Relaxed structures: R-3c Cr2O3(01-12) on R-3c Al2O3(01-12)

1 cell of Cr2O3(01-12) on 1 of Al2O3(01-12), with [2-1-10] along [2-1-10]; the film is strained by −3.9% and −4.7% in the plane and +4.4% along its normal. The learned potential PET-MAD placed the film on the substrate, for up to three pairs of terminations. DFT then relaxed up to 6 Å on each side of the interface, with the rest of the substrate held and the rest of the film rigid, and the same atoms of each slab alone.

The interface (20 Al, 20 Cr and 60 O atoms), relaxed in r2SCAN+rVV10:
100
Lattice="4.7491 0 0 0 5.1145 0 0 0 48" pbc="T T F"
O 3.141 1.017 6.512
O 3.983 3.575 6.514
Al 4.614 0.123 6.921
Al 2.51 2.68 6.921
O 0.93 1.597 7.427
O 1.445 4.154 7.427
Al 2.357 0.474 8.202
Al 0.019 3.032 8.203
O 3.11 2.291 8.651
O 4.014 4.849 8.652
O 1.638 0.562 9.928
O 0.736 3.118 9.928
Al 2.376 2.348 10.314
Al 4.748 4.905 10.315
O 3.829 1.233 11.022
O 3.295 3.791 11.022
Al 2.375 0.119 11.73
Al 0 2.676 11.73
O 1.647 1.909 12.085
O 0.727 4.466 12.085
O 3.102 0.206 13.43
O 4.022 2.763 13.43
Al 2.375 1.996 13.785
Al 0 4.553 13.785
O 0.92 0.881 14.493
O 1.454 3.438 14.493
Al 0 2.323 15.201
Al 2.375 4.881 15.201
O 3.102 1.556 15.557
O 4.022 4.114 15.557
O 0.727 2.411 16.902
O 1.647 4.968 16.902
Al 2.375 1.643 17.257
Al 0 4.201 17.257
O 3.829 0.528 17.971
O 3.294 3.085 17.971
Al 4.748 1.971 18.684
Al 2.375 4.528 18.684
O 1.646 1.202 19.044
O 0.729 3.758 19.044
O 4.022 2.053 20.387
O 3.101 4.61 20.387
Al 2.373 1.286 20.75
Al 0 3.844 20.75
O 0.921 0.167 21.476
O 1.452 2.725 21.477
Al 4.743 1.619 22.174
Al 2.379 4.176 22.174
O 3.116 0.831 22.515
O 4.006 3.388 22.515
O 0.669 1.675 23.904
O 1.703 4.232 23.904
Cr 2.381 0.9 24.337
Cr 4.74 3.458 24.337
O 3.26 2.407 25.089
O 3.86 4.964 25.089
Cr 0.001 1.355 25.82
Cr 2.37 3.913 25.82
O 1.677 0.57 26.229
O 0.693 3.127 26.229
O 4.061 1.357 27.651
O 3.058 3.915 27.651
Cr 2.371 0.58 28.052
Cr 4.748 3.137 28.051
O 1.479 2.08 28.811
O 0.891 4.638 28.81
Cr 4.744 1.007 29.566
Cr 2.374 3.564 29.565
O 3.068 0.308 29.929
O 4.051 2.866 29.929
O 0.693 1.171 31.378
O 1.676 3.729 31.378
Cr 2.37 0.474 31.74
Cr 4.748 3.031 31.74
O 3.329 1.826 32.545
O 3.789 4.383 32.546
Cr 4.748 0.621 33.348
Cr 2.37 3.179 33.349
O 0.694 2.48 33.712
O 1.677 5.038 33.712
O 4.051 0.786 35.16
O 3.068 3.343 35.161
Cr 2.374 0.088 35.523
Cr 4.745 2.645 35.523
O 1.415 1.44 36.329
O 0.955 3.997 36.328
Cr 0.021 0.324 37.174
Cr 2.348 2.882 37.172
O 4.025 2.136 37.525
O 3.094 4.693 37.526
O 0.723 0.446 38.951
O 1.647 3.004 38.951
Cr 4.695 2.259 39.335
Cr 2.424 4.816 39.337
O 3.278 1.155 40.196
O 3.844 3.711 40.198
Cr 0.144 0.02 40.877
Cr 2.226 2.577 40.877
O 0.661 1.741 41.319
O 1.711 4.3 41.317

The strained slab of R-3c Cr2O3(01-12) alone (20 Cr and 30 O atoms), relaxed in r2SCAN+rVV10:
50
Lattice="4.7491 0 0 0 5.1145 0 0 0 30.72" pbc="T T F"
O 0.681 1.654 6.774
O 1.686 4.211 6.774
Cr 2.276 0.824 7.244
Cr 0.091 3.382 7.244
O 3.258 2.344 7.873
O 3.858 4.901 7.874
Cr 4.731 1.289 8.615
Cr 2.385 3.846 8.615
O 1.672 0.509 9.065
O 0.695 3.066 9.064
O 4.057 1.283 10.475
O 3.059 3.84 10.475
Cr 2.378 0.507 10.882
Cr 4.738 3.064 10.882
O 1.478 2.007 11.633
O 0.889 4.565 11.633
Cr 4.743 0.932 12.392
Cr 2.373 3.49 12.391
O 3.067 0.234 12.755
O 4.05 2.792 12.755
O 0.692 1.097 14.204
O 1.675 3.655 14.204
Cr 2.369 0.399 14.566
Cr 4.747 2.957 14.566
O 3.328 1.751 15.371
O 3.788 4.308 15.372
Cr 4.747 0.547 16.174
Cr 2.369 3.104 16.175
O 0.692 2.405 16.538
O 1.675 4.963 16.538
O 4.049 0.712 17.987
O 3.067 3.268 17.987
Cr 2.373 0.014 18.349
Cr 4.744 2.571 18.349
O 1.414 1.365 19.155
O 0.953 3.923 19.154
Cr 0.02 0.249 20
Cr 2.347 2.807 19.998
O 4.023 2.061 20.351
O 3.093 4.618 20.352
O 0.722 0.371 21.777
O 1.646 2.929 21.777
Cr 4.694 2.184 22.161
Cr 2.423 4.742 22.163
O 3.277 1.081 23.022
O 3.843 3.636 23.024
Cr 2.225 2.502 23.703
Cr 0.143 5.06 23.703
O 0.66 1.666 24.145
O 1.71 4.225 24.143
